Relaxed surfaces of Hf2AlN (P63/mmc)

Miller indices refer to the conventional cell with roughly a = 3.2 Å, c = 14.3 Å. A slab's termination, or an adsorbate's site, needn't be the most stable one. Unless it was free, the lattice is the bulk crystal's, which may come from another functional.

A (10-13) slab (20 Al, 40 Hf and 20 N atoms), relaxed in r2SCAN:
80
Lattice="3.1841 0 0 0 32.9338 0 0 0 26.9214" pbc="T T F"
N 0 32.733 7.616
Hf 0 30.904 8.447
Hf 1.592 14.431 8.508
Hf 1.592 0.609 8.61
Al 1.592 3.537 8.615
N 1.592 7.538 8.607
Al 0 19.896 8.634
N 0 23.92 8.559
Hf 1.592 25.44 8.602
Hf 0 9.048 8.667
Hf 0 6.046 8.907
Hf 0 16.973 8.876
Hf 1.592 22.438 8.886
Al 0 27.817 9.003
Al 1.592 11.435 9.061
N 1.592 31.571 9.789
N 0 15.035 9.92
Al 0 2.162 10.776
Hf 1.592 29.49 10.783
Hf 0 13.049 10.878
Al 1.592 18.586 10.85
Hf 0 24.177 10.916
Hf 1.592 7.743 10.971
N 0 6.159 11.09
N 1.592 22.588 11.063
Hf 0 32.199 11.248
Hf 1.592 4.618 11.281
Hf 1.592 15.721 11.314
Hf 0 21.043 11.275
Al 1.592 26.608 11.268
Al 0 10.168 11.351
N 0 30.163 12.211
N 1.592 13.698 12.321
Al 1.592 0.75 13.222
Hf 0 28.142 13.181
Hf 0 6.367 13.327
Hf 1.592 11.676 13.279
Al 0 17.223 13.281
Hf 1.592 22.827 13.288
N 1.592 4.77 13.461
N 0 21.237 13.461
Hf 0 3.173 13.595
Hf 1.592 19.647 13.633
Al 0 25.251 13.64
Hf 1.592 30.798 13.643
Al 1.592 8.79 13.699
Hf 0 14.333 13.74
N 1.592 28.777 14.601
N 0 12.311 14.711
Hf 1.592 4.922 15.64
Hf 0 21.431 15.646
Hf 1.592 26.754 15.607
Al 0 32.306 15.57
Hf 0 10.276 15.673
Al 1.592 15.867 15.653
N 0 3.381 15.832
N 1.592 19.886 15.858
Hf 1.592 1.797 15.95
Hf 0 18.297 16.005
Hf 0 29.425 16.043
Al 0 7.378 16.145
Hf 1.592 12.984 16.138
Al 1.592 23.888 16.071
N 0 27.439 17.001
N 1.592 10.904 17.132
Al 0 14.657 17.918
Al 1.592 31.039 17.86
Hf 0 3.495 18.014
Hf 1.592 20.036 18.035
Hf 0 25.501 18.046
Hf 0 0.493 18.255
N 1.592 2.003 18.315
Al 1.592 6.004 18.306
Hf 1.592 8.931 18.311
Hf 1.592 17.035 18.319
Al 0 22.578 18.287
N 0 18.554 18.363
Hf 1.592 28.043 18.413
Hf 0 11.57 18.474
N 0 9.741 19.305

A (10-14) slab (10 Al, 20 Hf and 10 N atoms), relaxed in r2SCAN:
40
Lattice="3.1841 0 0 0 18.0107 0 0 0 25.1729" pbc="T T F"
Hf 0 16.508 7.561
Al 0 1.503 7.653
N 0 5.562 8.071
Hf 1.592 4.036 8.193
Hf 1.592 7.067 8.32
N 0 14.635 8.351
Hf 0 12.632 8.942
Al 0 9.415 9.011
Al 1.592 17.986 9.651
Hf 1.592 15.133 9.784
Hf 0 2.359 10.4
N 1.592 3.91 10.373
Hf 0 5.503 10.435
N 1.592 12.958 10.395
Hf 1.592 10.817 11.049
Al 1.592 7.872 11.133
Hf 0 13.389 11.923
Al 0 16.314 11.916
Hf 1.592 0.658 12.553
N 0 2.25 12.586
Hf 1.592 3.842 12.62
N 0 11.256 12.586
Hf 0 9.122 13.249
Al 0 6.198 13.257
Al 1.592 14.64 14.04
Hf 1.592 11.695 14.124
Hf 0 17.008 14.738
N 1.592 0.591 14.8
Hf 0 2.142 14.773
N 1.592 9.554 14.778
Hf 1.592 7.379 15.389
Al 1.592 4.525 15.522
Hf 0 9.879 16.23
Al 0 13.096 16.162
N 0 7.877 16.822
Hf 1.592 15.445 16.853
Hf 1.592 0.465 16.98
N 0 16.949 17.102
Al 0 2.998 17.52
Hf 0 6.004 17.612

A (0001) slab (2 Al, 4 Hf and 2 N atoms), relaxed in r2SCAN with the first 3 atoms held:
8
Lattice="3.1841 0 0 -1.592 2.7575 0 0 0 26.9556" pbc="T T F"
N 0 0 11.06
Hf 0 1.838 12.337
Al 1.592 0.919 14.619
Al 0 1.838 7.509
Hf 1.592 0.919 9.769
Hf 0 1.838 16.913
N 0 0 18.172
Hf 1.592 0.919 19.437

A (10-18) slab (14 Al, 28 Hf and 14 N atoms), relaxed in r2SCAN:
56
Lattice="3.1841 0 0 0 26.2559 0 0 0 25.1211" pbc="T T F"
Hf 1.592 2.374 7.522
Al 1.592 24.024 7.691
N 0 3.893 7.865
Hf 0 14.877 8.144
Hf 0 18.998 8.173
N 0 16.963 8.323
Hf 1.592 5.199 8.589
Hf 0 26.222 8.839
Al 1.592 9.036 8.988
Al 0 21.925 9.063
N 1.592 1.46 9.456
Hf 1.592 12.485 9.508
N 1.592 14.698 9.673
Hf 1.592 16.914 9.807
Hf 0 2.961 10.041
Al 0 7.084 10.074
Hf 1.592 23.965 10.521
Al 1.592 19.665 10.602
Hf 0 10.143 10.99
N 0 25.452 10.969
N 0 12.365 11.085
Hf 0 14.576 11.234
Hf 1.592 0.665 11.509
Al 1.592 4.951 11.502
Hf 0 21.687 12.01
Al 0 17.382 12.2
Hf 1.592 7.816 12.402
N 1.592 10.038 12.561
N 1.592 23.166 12.561
Hf 1.592 12.26 12.719
Al 0 2.694 12.921
Hf 0 24.645 13.112
Al 1.592 15.125 13.619
Hf 1.592 19.411 13.612
Hf 0 5.5 13.887
N 0 7.711 14.036
Hf 0 9.932 14.131
N 0 20.88 14.152
Al 1.592 0.411 14.52
Hf 1.592 22.367 14.6
Al 0 12.992 15.047
Hf 0 17.115 15.08
Hf 1.592 3.162 15.314
N 1.592 5.378 15.448
Hf 1.592 7.591 15.613
N 1.592 18.616 15.665
Al 1.592 11.039 16.133
Al 0 24.407 16.058
Hf 0 20.109 16.282
Hf 1.592 14.877 16.532
N 0 3.113 16.798
Hf 0 1.078 16.948
Hf 0 5.199 16.977
N 0 16.183 17.257
Al 1.592 22.308 17.43
Hf 1.592 17.702 17.599

A (10-13) slab (10 Al, 20 Hf and 10 N atoms), relaxed in r2SCAN with the first 16 atoms held:
40
Lattice="3.1841 0 0 1.592 16.4669 0 0 0 25.9734" pbc="T T F"
N 3.184 9.54 11.321
Hf 3.184 7.513 12.269
Al 1.592 13.08 12.314
Hf 1.592 2.18 12.36
N 3.184 0.614 12.513
Al 3.184 4.616 12.711
Hf 3.184 15.515 12.666
Hf 1.592 10.183 12.757
N 1.592 8.155 13.705
Hf 3.184 0.795 14.744
Hf 1.592 6.127 14.653
Al 3.184 11.695 14.698
N 3.184 15.696 14.897
Al 1.592 3.23 15.096
Hf 3.184 8.798 15.141
Hf 1.592 14.13 15.05
Hf 3.184 10.295 7.525
N 3.184 3.351 7.628
Hf 1.592 4.865 7.681
Al 1.592 15.774 7.673
Hf 1.592 1.86 7.942
Hf 1.592 12.842 7.903
Al 3.184 7.269 8.061
N 1.592 10.894 8.939
Hf 1.592 8.897 9.878
Al 3.184 14.446 9.889
Hf 3.184 3.567 9.989
N 1.592 1.988 10.125
Hf 3.184 0.437 10.316
Al 1.592 6.006 10.347
Hf 3.184 11.574 10.335
N 3.184 6.734 16.125
Al 1.592 10.467 16.93
Hf 3.184 15.836 17.094
Hf 3.184 4.764 17.297
Al 3.184 1.867 17.378
Hf 3.184 12.838 17.359
N 1.592 14.352 17.411
Hf 1.592 7.397 17.473
N 1.592 5.571 18.295

A (11-28) slab (18 Al, 36 Hf and 18 N atoms), relaxed in r2SCAN:
72
Lattice="5.515 0 0 0 19.1034 0 0 0 25.163" pbc="T T F"
Hf 1.995 0.716 7.514
Hf 3.52 10.268 7.514
N 2.533 8.512 7.861
N 2.982 18.064 7.861
Al 0.637 3.289 8.165
Hf 1.763 6.576 8.242
Al 4.878 12.84 8.165
Hf 3.752 16.128 8.242
Hf 0.81 9.491 8.747
Hf 4.705 19.043 8.747
Al 3.533 2.612 9.029
N 0.027 7.4 8.997
Al 1.982 12.164 9.029
N 5.488 16.952 8.997
Hf 4.624 5.425 9.415
Hf 0.891 14.977 9.415
Hf 3.705 8.332 9.795
Hf 1.81 17.884 9.795
N 2.731 6.362 10.147
N 2.784 15.913 10.147
Al 1.087 1.528 10.294
Al 4.428 11.08 10.294
Hf 1.862 4.359 10.577
Hf 3.653 13.911 10.577
Hf 0.931 7.337 11.102
Hf 4.584 16.889 11.102
Al 3.663 0.527 11.379
N 5.514 5.3 11.393
Al 1.852 10.079 11.379
N 0.001 14.852 11.393
Hf 4.62 3.251 11.691
Hf 0.895 12.802 11.691
Hf 3.662 6.248 12.198
Hf 1.853 15.799 12.198
N 2.758 4.245 12.582
Al 4.564 9.02 12.582
N 2.758 13.796 12.582
Al 0.951 18.572 12.582
Hf 1.853 2.242 12.965
Hf 3.662 11.793 12.965
Hf 0.895 5.239 13.472
Hf 4.62 14.79 13.472
N 0.001 3.189 13.77
Al 1.852 7.962 13.784
N 5.514 12.74 13.77
Al 3.663 17.514 13.784
Hf 4.584 1.152 14.061
Hf 0.931 10.704 14.061
Hf 3.653 4.13 14.586
Hf 1.862 13.682 14.586
Al 4.428 6.961 14.869
Al 1.087 16.512 14.869
N 2.784 2.128 15.016
N 2.731 11.679 15.016
Hf 1.81 0.157 15.368
Hf 3.705 9.709 15.368
Hf 0.891 3.064 15.748
Hf 4.624 12.616 15.748
Al 1.982 5.877 16.134
Al 3.533 15.428 16.134
N 5.488 1.089 16.166
N 0.027 10.641 16.166
Hf 0.81 8.55 16.416
Hf 4.705 18.101 16.416
Hf 3.752 1.913 16.921
Hf 1.763 11.465 16.921
Al 4.878 5.201 16.998
Al 0.637 14.752 16.998
N 2.533 9.528 17.302
N 2.982 19.08 17.302
Hf 3.52 7.773 17.649
Hf 1.995 17.325 17.649

A (10-17) slab (14 Al, 28 Hf and 14 N atoms), relaxed in r2SCAN with the first 20 atoms held:
56
Lattice="3.1841 0 0 1.592 23.9857 0 0 0 26.1854" pbc="T T F"
Hf 1.592 2.728 11.174
Al 3.184 22.4 11.519
N 3.184 4.226 11.656
Al 1.592 10.037 11.792
Hf 1.592 5.724 12.138
Hf 1.592 17.347 12.411
Hf 1.592 12.872 12.538
N 1.592 15.109 12.474
Hf 3.184 0.509 12.811
Al 1.592 20.181 13.156
N 1.592 2.007 13.293
Al 3.184 7.818 13.429
Hf 3.184 3.505 13.775
Hf 3.184 15.128 14.048
N 3.184 12.89 14.111
Hf 3.184 10.653 14.175
Hf 3.184 22.276 14.447
Al 3.184 17.962 14.793
N 1.592 23.773 14.93
Al 1.592 5.599 15.066
Hf 3.183 23.749 7.423
Hf 3.182 19.627 7.692
N 3.182 21.724 7.699
Hf 1.592 7.18 8.011
Al 1.592 2.608 8.313
N 3.184 8.716 8.273
Hf 1.592 10.073 8.892
Al 1.592 13.869 8.94
Hf 1.592 17.309 9.226
N 1.59 19.56 9.211
Hf 1.59 21.796 9.179
Hf 3.184 4.919 9.504
Al 3.184 0.618 9.827
N 1.592 6.416 10.018
Al 3.184 12.059 10.233
Hf 3.184 7.93 10.512
N 3.184 17.322 10.797
Hf 3.183 19.546 10.774
Hf 3.184 15.088 10.894
Hf 1.592 1.297 15.357
Hf 1.592 12.889 15.686
Hf 1.593 8.394 15.771
N 1.592 10.654 15.767
Hf 1.591 20.068 16.064
Al 1.591 15.749 16.512
N 3.183 21.594 16.549
Al 3.184 3.408 16.718
Hf 1.591 23.104 17.098
N 3.185 8.455 17.273
Hf 3.185 10.556 17.271
Hf 3.184 6.428 17.484
Hf 3.182 17.936 17.653
Al 3.184 13.622 17.88
Al 1.591 1.351 18.187
N 1.59 19.278 18.29
Hf 3.182 20.814 18.546

A (10-11) slab (8 Al, 16 Hf and 8 N atoms), relaxed in r2SCAN with the first 12 atoms held:
32
Lattice="3.1841 0 0 1.592 14.5027 0 0 0 25.6032" pbc="T T F"
Hf 3.184 7.893 10.901
Hf 3.184 0.555 11.352
N 1.592 6.465 11.561
Hf 3.184 12.375 11.769
Hf 3.184 5.036 12.22
Al 1.592 2.621 12.689
N 1.592 13.454 12.914
Al 3.184 9.785 13.14
Hf 1.592 7.369 13.608
Hf 1.592 0.03 14.06
N 3.184 5.941 14.268
Hf 1.592 11.851 14.476
N 3.184 0.172 7.779
Al 3.184 10.662 8.134
Hf 1.592 8.292 8.315
Hf 1.592 1.107 8.607
N 3.184 6.861 8.765
Hf 1.592 12.99 8.961
Hf 1.592 5.551 9.542
Al 3.184 3.158 10.075
N 3.184 14.007 10.149
Al 1.592 10.299 10.513
Hf 1.592 4.494 14.925
Al 3.184 2.082 15.353
N 3.184 12.901 15.607
Al 1.592 9.28 15.761
Hf 3.184 6.839 16.286
Hf 1.592 13.92 16.767
N 1.592 5.521 17.069
Hf 3.184 11.327 17.144
Hf 3.184 4.099 17.519
Al 1.592 1.701 17.733

A (10-15) slab (12 Al, 24 Hf and 12 N atoms), relaxed in r2SCAN with the first 18 atoms held:
48
Lattice="3.1841 0 0 1.592 19.8197 0 0 0 26.5555" pbc="T T F"
Hf 1.592 9.95 11.132
Hf 3.184 19.541 11.462
N 3.184 1.278 11.69
Hf 1.592 2.835 11.918
Hf 3.184 12.425 12.248
Al 3.184 15.343 12.515
N 3.184 10.228 12.68
Al 3.184 5.114 12.845
Hf 3.184 8.032 13.113
Hf 1.592 17.622 13.443
N 3.184 19.179 13.671
Hf 3.184 0.916 13.899
Hf 1.592 10.506 14.229
Al 1.592 13.425 14.496
N 1.592 8.31 14.661
Al 1.592 3.195 14.826
Hf 1.592 6.114 15.094
Hf 3.184 15.704 15.424
Hf 1.592 3.591 7.617
N 3.184 5.133 7.628
Hf 1.592 6.581 8.036
Hf 3.184 15.993 8.248
Al 3.183 18.956 8.661
N 3.184 14.041 8.816
Al 3.184 8.835 8.943
Hf 3.184 11.983 9.203
Hf 3.184 1.604 9.46
N 1.592 3.168 9.72
Hf 3.184 4.754 9.96
Hf 1.592 14.378 10.29
Al 1.592 17.238 10.485
N 1.592 12.149 10.682
Al 1.592 7.041 10.884
N 1.592 17.283 15.667
Hf 3.184 18.823 15.836
Hf 3.184 8.588 16.205
Al 3.184 11.559 16.557
N 3.184 6.385 16.66
Al 3.184 1.293 16.854
Hf 3.184 4.154 17.048
Hf 1.592 13.914 17.355
N 3.184 15.373 17.767
Hf 1.592 16.903 17.822
Hf 1.592 6.545 18.153
Al 1.591 9.629 18.287
N 1.592 4.483 18.521
Al 3.184 19.363 18.659
Hf 1.592 2.53 19.089
